Relaxed point defects in TlNa2VO4 (I-42m)

Each is one defect in a periodic cell, named by the atoms that it adds and removes. Nearby atoms may have rearranged, and its site needn't be the most stable one. Unless it was free, the lattice is the bulk crystal's, which may come from another functional.

O in place of one Na atom (Na15O33Tl8V8, charge -3), relaxed in r2SCAN:
64
Lattice="5.7661 5.7661 -7.4029 5.7661 5.7661 7.4029 5.7661 -5.7661 -7.4029" pbc="T T T"
O 10.787 0.988 -9.94
Na 8.601 0.17 -9.14
Na 11.531 2.882 -8.958
O 7.665 -3.628 -8.576
O 7.641 2.038 -8.338
O 9.63 4.095 -8.234
V 8.764 -2.675 -7.641
V 8.677 2.954 -7.347
Tl 5.955 -4.906 -6.778
Tl 5.571 -0.848 -6.78
O 7.991 -1.433 -6.746
O 9.761 1.872 -6.527
O 13.299 3.901 -6.527
O 7.748 3.809 -6.187
Na 5.765 2.884 -5.715
Na 8.879 5.747 -5.707
O 5.763 -2.876 -5.568
Na 11.531 2.885 -5.552
Na 8.665 0.233 -5.408
Na 14.397 5.537 -5.403
O 10.607 -0.893 -4.924
O 12.462 6.67 -4.919
O 12.546 1.116 -4.585
O 10.521 4.658 -4.584
O 6.592 1.011 -4.525
O 4.939 4.756 -4.527
O 4.316 -0.644 -4.369
O 7.208 6.423 -4.375
Tl 3.747 -3.073 -4.328
Tl 7.782 -2.686 -4.336
V 11.464 0.033 -3.764
V 11.604 5.74 -3.763
Tl 2.964 2.852 -3.674
Tl 8.569 2.916 -3.677
V 5.557 0.12 -3.464
V 5.972 5.652 -3.468
O 10.325 0.989 -2.875
O 12.743 4.782 -2.877
O 10.688 6.776 -2.772
O 6.504 -0.988 -2.536
O 4.682 1.113 -2.367
O 6.852 4.661 -2.373
Na 11.532 2.887 -2.14
Na 2.713 -0.05 -1.974
Na 8.819 5.82 -1.971
Na 5.77 2.887 -1.853
Na 11.531 8.652 -1.851
Na 8.695 -0.168 -1.743
O 7.539 1.798 -1.331
O 3.997 3.97 -1.327
O 9.635 3.634 -1.168
O 9.653 9.501 -0.932
O 7.666 7.442 -0.828
V 8.531 2.68 -0.239
Tl 5.794 0.085 -0.027
Tl 5.734 5.69 -0.028
V 8.617 8.585 0.059
O 9.299 1.442 0.665
O 3.885 2.059 0.828
O 7.637 3.711 0.821
O 9.544 7.731 1.22
Na 8.416 5.79 1.691
Na 5.764 2.886 2.011
O 6.612 4.76 4.628

O in place of one Na atom (Na15O33Tl8V8, charge -2, atomic moments summing to 0.8 μB), loosely relaxed in r2SCAN:
64
Lattice="5.7661 5.7661 -7.4029 5.7661 5.7661 7.4029 5.7661 -5.7661 -7.4029" pbc="T T T"
O 10.729 1.039 -10.022
Na 8.616 0.16 -9.13
Na 11.534 2.88 -8.915
O 7.655 -3.679 -8.552
O 7.63 2.021 -8.35
O 9.626 4.082 -8.275
V 8.725 -2.699 -7.61
V 8.674 2.952 -7.374
Tl 5.945 -5.113 -6.905
Tl 5.577 -0.623 -6.894
O 7.893 -1.472 -6.728
O 9.761 1.871 -6.552
O 13.287 3.894 -6.557
O 7.75 3.818 -6.216
Na 5.764 2.881 -5.722
Na 8.894 5.744 -5.696
O 5.791 -2.849 -5.564
Na 11.525 2.888 -5.548
Na 8.636 0.231 -5.431
Na 14.414 5.517 -5.436
O 10.55 -0.9 -4.871
O 12.553 6.705 -4.83
O 6.569 0.997 -4.554
O 12.509 1.105 -4.58
O 10.566 4.692 -4.581
O 4.946 4.763 -4.57
Tl 3.89 -3.048 -4.416
O 4.294 -0.677 -4.379
O 7.194 6.445 -4.403
Tl 7.87 -2.715 -4.269
V 11.446 0.022 -3.734
Tl 2.935 2.849 -3.672
Tl 8.587 2.918 -3.674
V 11.633 5.762 -3.721
V 5.554 0.096 -3.484
V 5.951 5.677 -3.503
O 10.35 0.983 -2.797
O 12.718 4.783 -2.793
O 10.681 6.792 -2.756
O 6.521 -1.011 -2.576
O 4.698 1.093 -2.383
O 6.812 4.692 -2.395
Na 11.528 2.889 -2.121
Na 2.72 -0.052 -1.99
Na 8.803 5.819 -1.998
Na 5.759 2.892 -1.865
Na 11.53 8.658 -1.844
Na 8.67 -0.163 -1.744
O 7.543 1.821 -1.286
O 3.977 3.953 -1.269
O 9.631 3.676 -1.138
O 7.67 7.447 -0.867
O 9.66 9.516 -0.937
V 8.555 2.691 -0.208
Tl 5.793 0.089 0.005
Tl 5.728 5.688 0.005
V 8.617 8.581 0.034
O 9.376 1.449 0.666
O 3.848 2.064 0.881
O 7.673 3.691 0.891
O 9.54 7.716 1.195
Na 8.388 5.792 1.703
Na 5.755 2.883 2.046
O 6.632 4.737 4.617

O in place of one Na atom (Na15O33Tl8V8, charge -4, atomic moments summing to 0.9 μB), loosely relaxed in r2SCAN:
64
Lattice="5.7661 5.7661 -7.4029 5.7661 5.7661 7.4029 5.7661 -5.7661 -7.4029" pbc="T T T"
O 10.778 0.985 -9.922
Na 8.618 0.177 -9.144
Na 11.532 2.882 -8.953
O 7.665 -3.639 -8.593
O 7.617 2.02 -8.335
O 9.609 4.075 -8.271
V 8.769 -2.675 -7.648
V 8.664 2.949 -7.362
Tl 5.946 -4.903 -6.789
O 7.978 -1.419 -6.761
Tl 5.58 -0.851 -6.785
O 9.753 1.879 -6.534
O 13.307 3.896 -6.534
O 7.744 3.818 -6.21
Na 5.766 2.881 -5.707
Na 8.882 5.761 -5.711
O 5.764 -2.878 -5.553
Na 11.531 2.887 -5.556
Na 8.653 0.229 -5.406
Na 14.41 5.543 -5.402
O 10.602 -0.89 -4.908
O 12.471 6.674 -4.897
O 12.538 1.117 -4.572
O 10.527 4.662 -4.571
O 4.936 4.761 -4.551
O 6.599 1.006 -4.546
O 4.289 -0.652 -4.352
O 7.234 6.431 -4.356
Tl 3.741 -3.056 -4.308
Tl 7.786 -2.697 -4.313
V 11.465 0.027 -3.752
Tl 8.535 2.908 -3.655
V 11.605 5.748 -3.748
Tl 2.997 2.86 -3.649
V 5.553 0.125 -3.457
V 5.976 5.645 -3.462
O 10.334 0.971 -2.845
O 12.735 4.796 -2.849
O 10.68 6.795 -2.773
O 6.515 -0.985 -2.514
O 6.876 4.653 -2.356
O 4.659 1.118 -2.348
Na 11.533 2.885 -2.144
Na 2.708 -0.046 -1.984
Na 8.825 5.815 -1.98
Na 5.768 2.887 -1.852
Na 11.531 8.653 -1.855
Na 8.677 -0.178 -1.746
O 7.528 1.775 -1.337
O 4.01 3.993 -1.332
O 9.633 3.643 -1.188
O 7.683 7.456 -0.857
O 9.674 9.513 -0.931
V 8.526 2.681 -0.247
Tl 5.78 0.113 -0.055
Tl 5.745 5.661 -0.056
V 8.628 8.588 0.046
O 9.313 1.431 0.65
O 3.89 2.054 0.841
O 7.631 3.717 0.831
O 9.547 7.722 1.2
Na 8.41 5.779 1.689
Na 5.765 2.887 2.006
O 6.624 4.74 4.619

O in place of one V atom (Na16O33Tl8V7, charge +1), loosely relaxed in r2SCAN:
64
Lattice="5.7661 5.7661 -7.4029 5.7661 5.7661 7.4029 5.7661 -5.7661 -7.4029" pbc="T T T"
O 10.177 -1.155 -11.564
O 13.182 1.656 -11.266
O 10.914 -0.242 -10.665
O 10.18 1.031 -10.52
Na 11.758 2.541 -9.568
Na 8.72 -0.107 -9.226
O 9.859 3.492 -8.418
O 7.729 1.686 -8.055
Tl 5.686 0.073 -7.256
V 8.703 2.891 -7.31
O 7.671 4.215 -6.871
O 13.595 4.153 -6.769
O 7.623 -1.833 -6.468
O 9.503 2.163 -5.916
Na 11.727 2.979 -5.801
Na 8.512 0.093 -5.644
Na 14.558 5.853 -5.466
Na 5.906 -2.966 -5.273
Na 6.005 3.23 -5.289
Na 8.413 5.727 -5.19
O 12.213 0.736 -4.895
O 12.51 6.595 -4.803
O 4.718 -0.94 -4.749
O 6.692 1.071 -4.685
O 10.258 -1.22 -4.471
O 10.528 4.568 -4.519
V 5.762 -0.011 -3.718
V 11.283 0.008 -3.692
Tl 9.034 2.855 -3.675
V 11.51 5.753 -3.688
O 7.47 4.08 -3.637
Tl 2.925 2.793 -3.416
O 6.834 -1.088 -2.897
O 10.271 1.236 -2.894
O 10.487 6.937 -2.925
O 4.798 0.905 -2.593
O 12.456 4.911 -2.532
Na 8.346 5.834 -2.268
Na 5.882 3.04 -2.223
Na 2.923 -0.218 -1.658
Na 8.484 -0.073 -1.682
Na 11.688 8.558 -1.705
Na 11.59 3 -1.614
O 9.49 9.37 -1.556
O 9.481 3.798 -1.289
O 3.802 3.564 -1.083
O 7.528 1.843 -0.863
O 1.762 1.645 -0.682
O 7.621 7.383 -0.53
Tl 11.524 -0.007 -0.078
V 8.557 2.978 -0.08
V 8.717 8.669 -0.132
Tl 5.7 0.074 -0.039
V 2.83 2.778 0.112
Tl 5.759 5.704 0.066
O 7.534 4.111 0.778
O 9.91 8.042 0.923
O 9.594 2.156 1.035
O 3.818 1.958 1.267
Na 8.642 5.998 1.701
Na 5.87 2.789 1.789
Tl 8.744 2.914 3.523
Tl 3.162 2.963 3.654
O 6.496 5.034 4.879

O in place of one V atom (Na16O33Tl8V7, charge +3), loosely relaxed in r2SCAN:
64
Lattice="5.7661 5.7661 -7.4029 5.7661 5.7661 7.4029 5.7661 -5.7661 -7.4029" pbc="T T T"
O 9.887 1.588 -10.954
Na 8.672 0.057 -9.504
Na 11.507 2.747 -9.54
O 9.606 3.707 -8.656
O 7.637 1.772 -8.364
O 9.199 -2.006 -8.337
O 13.566 2.22 -8.32
V 8.575 2.932 -7.545
Tl 11.345 0.329 -7.016
O 7.473 4.17 -6.922
O 9.533 2.105 -6.326
O 13.685 3.979 -6.126
O 7.609 -2.198 -6.03
Na 8.385 -0.029 -5.739
Na 11.565 3.178 -5.586
Na 8.68 5.673 -5.59
Na 5.903 2.896 -5.519
Na 5.54 -3.119 -5.254
O 5.179 5.078 -5.285
Na 14.575 6.065 -5.273
O 10.546 -0.871 -4.79
O 12.482 1.073 -4.728
O 10.565 4.959 -4.681
O 6.694 0.982 -4.6
O 6.889 6.57 -4.475
O 4.635 -1.069 -4.396
O 12.585 6.985 -4.29
O 5.988 5.562 -4.077
Tl 14.311 2.916 -3.767
Tl 8.684 -2.716 -3.674
Tl 8.684 2.686 -3.742
V 5.765 -0.042 -3.556
O 6.72 4.43 -3.549
V 11.541 5.8 -3.549
O 6.88 -1.026 -2.665
O 12.506 4.623 -2.715
O 10.888 0.631 -2.406
O 4.869 0.917 -2.436
O 10.542 6.626 -2.404
Na 8.406 5.891 -2.081
Na 11.55 8.594 -1.854
Na 2.906 -0.017 -1.764
Na 5.538 3.006 -1.85
Na 8.689 0.075 -1.675
Na 11.411 2.836 -1.686
O 9.384 4.014 -1.006
O 7.464 2.016 -0.892
O 10.023 9.938 -0.662
O 1.534 1.496 -0.595
Tl 5.804 0.003 -0.124
Tl 11.418 5.712 -0.134
V 8.686 2.825 -0.004
Tl 11.532 11.521 -0.003
V 2.689 2.686 0.175
V 8.845 8.825 0.162
O 9.935 1.651 0.417
O 3.92 1.795 0.944
O 9.742 7.682 1.056
O 7.989 3.572 1.414
Na 5.799 2.795 1.803
Na 8.769 5.754 1.785
V 5.9 5.676 3.647
Tl 8.544 3.061 3.725
O 7.068 4.497 4.299

O in place of one V atom (Na16O33Tl8V7, charge -1), loosely relaxed in r2SCAN:
64
Lattice="5.7661 5.7661 -7.4029 5.7661 5.7661 7.4029 5.7661 -5.7661 -7.4029" pbc="T T T"
O 12.885 1.56 -11.707
O 9.726 -0.522 -11.224
O 10.581 -0.142 -10.125
O 10.209 1.139 -9.648
Na 11.828 2.676 -9.592
Na 8.45 -0.167 -9.047
O 9.698 3.619 -8.757
O 7.513 1.796 -8.174
V 8.684 2.917 -7.552
O 7.771 4.229 -6.919
O 7.691 -1.685 -6.693
O 13.483 4.021 -6.528
O 9.614 2.111 -6.326
Na 6.152 2.707 -5.793
Na 5.922 -2.754 -5.68
Na 8.61 0.115 -5.696
Na 14.284 5.963 -5.675
Na 11.635 3.002 -5.635
Na 8.796 5.835 -5.598
Tl 5.97 5.654 -5
O 10.546 -0.961 -4.932
O 12.494 1.011 -4.897
O 4.812 -1.064 -4.628
O 6.811 0.93 -4.584
O 10.462 4.701 -4.626
O 12.445 6.707 -4.6
O 7.037 4.082 -3.953
Tl 3.016 -2.912 -3.764
Tl 8.882 2.762 -3.797
V 5.773 -0.041 -3.621
V 11.435 5.719 -3.623
Tl 2.85 2.761 -3.489
O 10.599 0.896 -2.806
O 4.721 0.943 -2.659
O 10.414 6.754 -2.679
O 6.767 -0.964 -2.544
O 12.339 4.71 -2.546
Na 8.235 5.82 -2.421
Na 5.887 2.945 -2.213
Na 11.601 8.723 -1.867
Na 8.764 0.002 -1.756
Na 11.454 2.676 -1.67
Na 2.622 -0.198 -1.592
O 9.416 3.855 -1.309
O 3.964 3.646 -1.147
O 9.654 9.538 -1.099
O 1.892 1.81 -0.918
O 7.518 1.81 -0.854
O 7.708 7.498 -0.809
Tl 5.701 -0.059 -0.265
Tl 11.193 5.733 -0.243
V 8.619 2.915 -0.095
V 2.919 2.871 -0.036
V 8.711 8.655 0.021
Tl 5.83 5.821 0.146
O 9.78 2.008 0.806
O 7.736 3.963 0.949
O 3.868 2.009 1.126
O 9.765 7.829 1.125
Na 5.88 2.839 1.769
Na 8.74 5.843 1.887
V 5.799 5.729 3.525
Tl 3.088 3.054 3.603
O 6.847 4.664 4.378

O in place of one V atom (Na16O33Tl8V7, charge -3), loosely relaxed in r2SCAN:
64
Lattice="5.7661 5.7661 -7.4029 5.7661 5.7661 7.4029 5.7661 -5.7661 -7.4029" pbc="T T T"
Tl 11.735 0.22 -14.121
O 12.854 1.383 -12.404
Tl 9.032 2.601 -10.764
O 10.382 1.376 -9.362
Na 8.614 0.021 -9.06
Na 11.614 3.136 -8.775
O 7.564 1.991 -8.174
O 9.571 4.082 -8.177
Tl 11.446 0.218 -7.536
V 8.671 2.934 -7.242
O 13.178 3.654 -6.713
O 7.805 -1.709 -6.532
O 9.701 1.934 -6.263
O 7.738 3.864 -6.145
Na 14.308 5.587 -5.896
Na 5.845 -2.631 -5.702
Na 5.811 2.716 -5.578
Na 8.807 5.85 -5.602
Na 8.696 0.049 -5.448
Na 11.567 2.877 -5.373
O 4.567 4.516 -5.141
O 12.618 6.617 -4.828
O 4.803 -0.946 -4.589
O 10.545 4.772 -4.639
O 6.858 1 -4.534
V 11.581 0.073 -3.798
O 4.93 4.775 -3.755
Tl 8.6 3.073 -3.654
V 11.636 5.749 -3.717
V 5.811 0.017 -3.582
Tl 3.036 2.846 -3.587
O 6.205 4.086 -3.466
Na 6.4 6.355 -3.08
O 10.484 1.102 -2.935
O 12.61 4.721 -2.715
O 10.788 6.865 -2.733
O 6.784 -0.986 -2.586
O 4.811 1.005 -2.565
Na 8.802 -0.054 -1.927
Na 2.797 0.002 -1.89
Na 11.662 2.748 -1.867
Na 11.555 8.818 -1.787
Na 5.912 2.809 -1.647
O 7.795 7.601 -1.392
O 2.097 1.984 -1.044
O 4.052 3.947 -1.014
O 7.819 1.712 -0.861
O 9.653 9.648 -0.92
O 9.942 3.648 -0.755
Tl 11.263 5.814 -0.291
V 8.618 8.511 -0.182
Tl 5.754 0.117 0.043
V 3.051 2.978 -0.008
V 8.783 2.75 0.154
O 9.571 7.485 0.847
O 4.1 2.006 0.984
O 7.73 3.809 0.966
O 9.663 1.81 1.303
Na 8.644 5.656 1.856
Na 5.953 2.93 2.075
O 4.924 4.895 2.488
O 6.936 6.849 2.768
Tl 2.818 2.778 3.548
O 6.715 4.81 4.636

O in place of one V atom (Na16O33Tl8V7, charge +2, atomic moments summing to 0.9 μB), loosely relaxed in r2SCAN:
64
Lattice="5.7661 5.7661 -7.4029 5.7661 5.7661 7.4029 5.7661 -5.7661 -7.4029" pbc="T T T"
O 9.809 1.633 -10.921
Na 8.624 0.135 -9.482
Na 11.427 2.727 -9.5
O 9.505 3.778 -8.646
O 7.443 -4 -8.262
O 9.331 -1.779 -8.254
O 7.549 1.803 -8.29
O 15.575 4.086 -8.297
O 13.396 2.157 -8.21
V 8.647 2.845 -7.484
V 8.534 -2.983 -7.305
Tl 11.465 0.101 -7.167
O 9.764 1.879 -6.531
O 7.755 3.903 -6.447
O 13.787 3.973 -6.077
O 7.648 -2.253 -6.026
Na 8.488 -0.09 -5.772
Na 11.676 3.078 -5.746
Na 8.685 5.791 -5.528
Na 5.888 2.884 -5.413
Na 14.601 6.083 -5.255
Na 5.547 -3.184 -5.225
O 5.242 5.113 -5.054
O 10.587 -0.925 -4.873
O 12.543 1.032 -4.806
O 6.686 0.867 -4.713
O 10.561 4.823 -4.707
O 4.588 -1.081 -4.396
O 12.526 6.92 -4.333
O 6.921 6.616 -4.23
Tl 8.838 2.861 -3.988
O 5.993 5.555 -3.882
Tl 14.241 2.942 -3.656
Tl 8.646 -2.68 -3.606
V 5.768 -0.071 -3.602
V 11.514 5.732 -3.581
O 6.747 4.439 -3.348
O 6.864 -1.066 -2.692
O 12.508 4.612 -2.702
O 10.764 0.77 -2.637
O 4.925 0.951 -2.498
O 10.491 6.556 -2.464
Na 8.333 5.887 -2.06
Na 11.49 8.552 -1.896
Na 2.923 0.075 -1.811
Na 5.571 3.02 -1.817
Na 8.657 0.189 -1.729
Na 11.309 2.863 -1.641
O 9.273 4.031 -0.986
O 7.359 2.007 -0.736
Tl 5.785 -0.02 -0.144
Tl 11.434 5.729 -0.093
Tl 11.543 11.479 -0.045
V 8.612 2.865 0.067
V 8.802 8.791 0.118
O 9.874 1.73 0.472
O 3.967 1.756 0.778
O 9.834 7.673 0.912
O 7.935 3.645 1.486
Na 5.776 2.762 1.765
Na 8.779 5.814 1.752
V 5.877 5.704 3.57
Tl 8.51 3.154 3.768
O 7.002 4.553 4.385

O in place of one V atom (Na16O33Tl8V7, charge -2, atomic moments summing to 0.8 μB), loosely relaxed in r2SCAN:
64
Lattice="5.7661 5.7661 -7.4029 5.7661 5.7661 7.4029 5.7661 -5.7661 -7.4029" pbc="T T T"
O 12.861 1.548 -11.623
Tl 8.82 2.791 -11.17
O 9.599 -0.487 -11.129
O 10.604 -0.099 -10.152
O 10.215 1.136 -9.554
Na 11.84 2.667 -9.622
Na 8.428 -0.18 -9.079
O 9.714 3.646 -8.823
O 7.51 1.81 -8.271
V 8.733 2.869 -7.63
Tl 11.531 0.078 -7.299
O 7.882 4.153 -6.879
O 7.685 -1.693 -6.664
O 9.697 1.999 -6.481
O 13.48 4.012 -6.46
Na 6.167 2.763 -5.784
Na 5.925 -2.792 -5.659
Na 14.3 5.982 -5.667
Na 8.626 0.102 -5.648
Na 11.607 2.981 -5.612
Na 8.713 5.837 -5.555
Tl 5.883 5.651 -5.093
O 10.589 -0.913 -4.956
O 12.536 1.06 -4.816
O 10.473 4.752 -4.707
O 4.82 -1.067 -4.636
O 6.786 0.937 -4.622
O 12.442 6.743 -4.585
O 7.004 4.14 -3.879
Tl 8.841 2.788 -3.81
V 5.773 -0.033 -3.634
V 11.414 5.731 -3.65
Tl 2.866 2.817 -3.542
O 10.712 0.76 -2.685
O 4.725 0.95 -2.665
O 10.379 6.744 -2.694
O 6.783 -0.948 -2.561
O 12.293 4.691 -2.577
Na 8.134 5.83 -2.439
Na 5.861 2.974 -2.215
Na 11.584 8.715 -1.932
Na 8.802 -0.021 -1.744
Na 11.442 2.657 -1.668
Na 2.624 -0.198 -1.615
O 9.404 3.905 -1.318
O 3.969 3.675 -1.096
O 9.706 9.551 -0.991
O 1.902 1.812 -0.907
O 7.52 1.818 -0.895
O 7.725 7.538 -0.798
Tl 5.695 -0.056 -0.263
Tl 11.166 5.74 -0.261
V 8.61 2.934 -0.125
V 2.918 2.87 -0.014
V 8.722 8.66 0.08
O 9.786 2.034 0.75
O 7.733 3.95 0.949
O 3.859 1.989 1.142
O 9.75 7.805 1.189
Na 5.873 2.867 1.77
Na 8.718 5.819 1.922
V 5.862 5.704 3.543
Tl 3.068 3.022 3.619
O 6.936 4.582 4.306

O in place of one Tl atom (Na16O33Tl7V8, charge -1), loosely relaxed in r2SCAN:
64
Lattice="5.7661 5.7661 -7.4029 5.7661 5.7661 7.4029 5.7661 -5.7661 -7.4029" pbc="T T T"
O 12.531 1.007 -11.994
O 10.487 -1.031 -11.839
V 11.549 0.023 -10.97
O 10.59 1.052 -9.97
Na 8.65 0.052 -9.298
Na 11.604 2.974 -9.267
O 7.664 -3.864 -8.439
O 7.683 1.916 -8.347
O 9.707 3.931 -8.309
O 15.827 4.32 -7.575
V 8.661 -2.869 -7.472
Tl 5.787 -0.002 -7.397
Tl 11.562 0.034 -7.394
V 8.705 2.892 -7.353
V 14.4 2.874 -7.346
O 7.672 -1.858 -6.464
O 9.686 1.872 -6.362
O 13.35 3.851 -6.416
O 7.741 3.844 -6.299
Na 5.673 3.115 -5.76
Na 14.619 5.678 -5.748
Na 5.816 -2.969 -5.648
Na 8.556 5.823 -5.641
Na 8.604 0.045 -5.536
Na 11.519 2.906 -5.478
O 10.48 -1.05 -4.804
O 4.845 -1.009 -4.725
O 6.695 1.125 -4.731
O 10.517 4.847 -4.72
O 12.644 6.706 -4.723
Tl 8.662 -2.854 -3.9
V 11.508 -0.022 -3.854
Tl 8.596 2.932 -3.837
V 5.784 0.049 -3.725
V 11.577 5.782 -3.718
Tl 2.907 2.904 -3.557
O 10.514 1.028 -2.914
O 6.863 -0.898 -2.767
O 4.741 0.964 -2.69
O 12.5 4.734 -2.694
O 10.637 6.849 -2.743
O 6.81 4.818 -2.577
Na 5.817 2.881 -1.886
Na 8.732 5.829 -1.871
Na 2.78 -0.055 -1.818
Na 8.794 0.083 -1.753
Na 11.475 2.781 -1.818
Na 11.614 8.78 -1.776
O 9.462 9.457 -1.411
O 3.86 3.862 -1.127
O 7.677 1.912 -0.933
O 9.694 3.938 -0.902
O 7.622 7.616 -0.901
Tl 5.755 0.022 0.014
V 8.655 2.937 0.056
O 3.904 1.906 0.938
O 7.638 3.921 1.046
O 9.613 7.604 0.999
O 9.606 1.972 1.109
Na 5.804 2.843 1.862
Na 8.674 5.759 1.915
O 6.71 6.71 2.504
Tl 8.697 2.844 3.571
O 6.787 4.752 4.495

Na in place of one O atom (Na17O31Tl8V8, charge +1), loosely relaxed in r2SCAN:
64
Lattice="5.7661 5.7661 -7.4029 5.7661 5.7661 7.4029 5.7661 -5.7661 -7.4029" pbc="T T T"
O 10.42 -1.091 -12.12
V 11.374 -0.128 -11.066
Tl 14.557 3.045 -10.565
O 10.528 1.122 -10.235
Na 8.824 -0.011 -9.23
Na 11.477 2.892 -9.242
O 7.713 -3.818 -8.699
O 7.765 1.904 -8.58
O 13.473 1.966 -8.438
O 15.451 3.94 -8.364
O 9.693 -1.823 -8.127
O 9.73 3.967 -8.109
V 8.66 2.794 -7.404
V 14.428 2.904 -7.354
Tl 11.531 0.011 -7.196
O 7.435 -2.173 -6.446
O 9.578 1.724 -6.41
O 7.583 3.693 -6.409
O 13.398 3.842 -6.359
Na 5.266 -2.374 -5.976
Na 9.223 5.25 -6.04
Na 8.545 -0.226 -5.59
Na 11.471 2.875 -5.575
Na 5.711 2.823 -5.492
Na 14.329 5.728 -5.491
Na 7.437 7.362 -5.23
O 10.524 -0.993 -4.658
O 6.748 0.909 -4.686
O 12.424 6.762 -4.665
O 4.627 -0.953 -4.4
O 10.564 4.631 -4.399
Tl 8.525 2.84 -3.786
Tl 14.361 2.849 -3.771
Tl 14.342 8.534 -3.772
V 11.551 0.022 -3.699
V 5.778 0.03 -3.579
V 11.547 5.777 -3.569
O 6.882 4.806 -2.857
O 10.601 1.031 -2.671
O 4.903 1.106 -2.553
O 12.628 4.89 -2.56
O 6.801 -0.942 -2.545
O 10.578 6.791 -2.524
Na 2.99 -0.043 -1.964
Na 11.481 2.996 -1.935
Na 8.724 0.147 -1.843
Na 5.745 3.092 -1.84
Na 8.638 5.73 -1.82
Na 11.651 8.72 -1.833
O 7.658 2.024 -1.186
O 9.725 3.983 -0.694
Tl 11.548 0.025 -0.173
Tl 5.982 0.135 -0.242
Tl 11.632 5.966 -0.21
V 2.809 2.804 -0.082
V 8.553 2.905 0
O 3.629 1.656 0.926
O 9.444 1.81 0.978
O 7.486 3.818 1.001
O 9.618 7.624 1.011
Na 5.538 2.793 1.823
Na 8.641 5.708 1.821
O 6.753 6.752 2.642
O 6.785 4.825 4.728

Na in place of one O atom (Na17O31Tl8V8, charge +2, atomic moments summing to 0.6 μB), loosely relaxed in r2SCAN:
64
Lattice="5.7661 5.7661 -7.4029 5.7661 5.7661 7.4029 5.7661 -5.7661 -7.4029" pbc="T T T"
O 10.382 -1.137 -12.009
V 11.378 -0.128 -11.08
Tl 14.517 3.026 -10.56
O 10.573 1.119 -10.255
Na 8.792 0.056 -9.228
Na 11.449 2.916 -9.189
O 7.68 -3.843 -8.757
O 7.735 1.927 -8.472
O 15.427 3.921 -8.474
O 13.443 1.937 -8.444
O 9.676 -1.836 -8.275
O 9.73 3.953 -8.044
V 14.428 2.904 -7.409
V 8.651 2.81 -7.312
Tl 11.516 -0.007 -7.132
O 7.454 -2.177 -6.516
O 13.421 3.859 -6.414
O 9.571 1.729 -6.322
O 7.628 3.739 -6.28
Na 9.333 5.272 -6.071
Na 5.283 -2.247 -6.043
Na 8.521 -0.255 -5.593
Na 11.508 2.897 -5.606
Na 5.707 2.805 -5.491
Na 14.313 5.714 -5.48
O 12.487 0.957 -4.776
O 6.727 0.875 -4.711
O 12.391 6.739 -4.695
O 10.502 -1.018 -4.617
O 4.59 -0.974 -4.367
O 10.552 4.588 -4.365
Tl 8.573 2.776 -3.837
V 11.538 0.011 -3.689
Tl 14.314 2.802 -3.733
V 5.766 0.015 -3.583
V 11.536 5.766 -3.573
O 6.881 4.846 -2.875
O 6.798 -0.958 -2.556
O 10.613 1.022 -2.633
O 4.915 1.108 -2.56
O 12.636 4.908 -2.563
O 10.564 6.788 -2.538
Na 3.033 -0.083 -1.969
Na 11.436 3.048 -1.956
Na 8.698 0.155 -1.866
Na 11.651 8.701 -1.862
Na 5.809 3.055 -1.842
Na 8.661 5.708 -1.773
O 7.677 2.001 -1.076
O 9.71 3.985 -0.621
Tl 11.591 0.068 -0.351
Tl 6.019 0.132 -0.238
V 2.81 2.806 -0.177
Tl 11.634 6.014 -0.216
V 8.569 2.895 0.097
O 3.634 1.671 0.844
O 9.638 7.644 0.953
O 9.492 1.843 1.104
O 7.499 3.807 1.104
Na 5.513 2.767 1.818
Na 8.665 5.745 1.797
Na 1.712 1.636 2.082
Tl 8.52 2.817 3.578
O 6.777 4.838 4.764

Na in place of one V atom (Na17O32Tl8V7, charge -4), relaxed in r2SCAN:
64
Lattice="5.7661 5.7661 -7.4029 5.7661 5.7661 7.4029 5.7661 -5.7661 -7.4029" pbc="T T T"
Tl 11.528 -0.002 -14.17
O 10.271 -1.255 -12.46
Tl 8.88 -2.642 -11.256
Tl 8.881 2.639 -10.948
O 10.271 1.254 -9.742
Na 8.535 0.068 -9.077
Na 11.461 2.991 -9.082
O 9.625 -1.905 -8.64
O 13.435 1.907 -8.636
O 15.369 3.842 -8.352
O 7.44 2.014 -8.253
O 9.518 4.093 -8.246
Tl 11.526 0 -8.034
V 14.338 2.808 -7.48
Tl 5.76 0 -7.39
V 8.57 2.96 -7.323
O 7.779 -1.675 -6.556
O 13.209 3.755 -6.551
O 9.601 1.928 -6.451
O 7.666 3.862 -6.169
Na 5.834 -2.776 -5.725
Na 5.694 2.778 -5.722
Na 14.305 5.7 -5.724
Na 8.756 5.836 -5.731
Na 8.749 0.094 -5.467
Na 11.437 2.784 -5.468
O 7.022 7.021 -5.063
O 4.782 -0.988 -4.719
O 10.521 -1.007 -4.659
O 6.747 0.992 -4.714
O 12.536 1.009 -4.666
O 10.538 4.786 -4.713
O 12.521 6.757 -4.711
Tl 8.413 8.404 -3.849
V 5.765 -0.001 -3.704
Na 5.768 5.767 -3.699
V 11.532 5.768 -3.703
Tl 8.411 3.128 -3.545
O 6.749 -0.994 -2.697
O 4.782 0.986 -2.692
O 10.527 1.01 -2.738
O 12.526 4.778 -2.704
O 10.542 6.749 -2.689
O 7.021 4.511 -2.334
Na 8.751 -0.093 -1.94
Na 2.782 0.094 -1.933
Na 11.626 2.785 -1.934
Na 11.437 8.753 -1.935
Na 5.832 2.774 -1.679
Na 8.756 5.699 -1.675
O 7.778 1.677 -0.856
O 1.926 1.926 -0.948
O 9.855 3.756 -0.855
V 2.959 2.959 -0.079
Tl 5.765 0.002 0.001
V 8.724 2.808 0.071
O 4.092 2.011 0.846
O 9.519 7.44 0.847
O 7.694 3.839 0.946
O 9.624 1.906 1.229
Na 5.859 2.988 1.934
Na 8.544 5.673 1.937
V 5.766 5.767 3.703
O 6.778 4.759 4.661
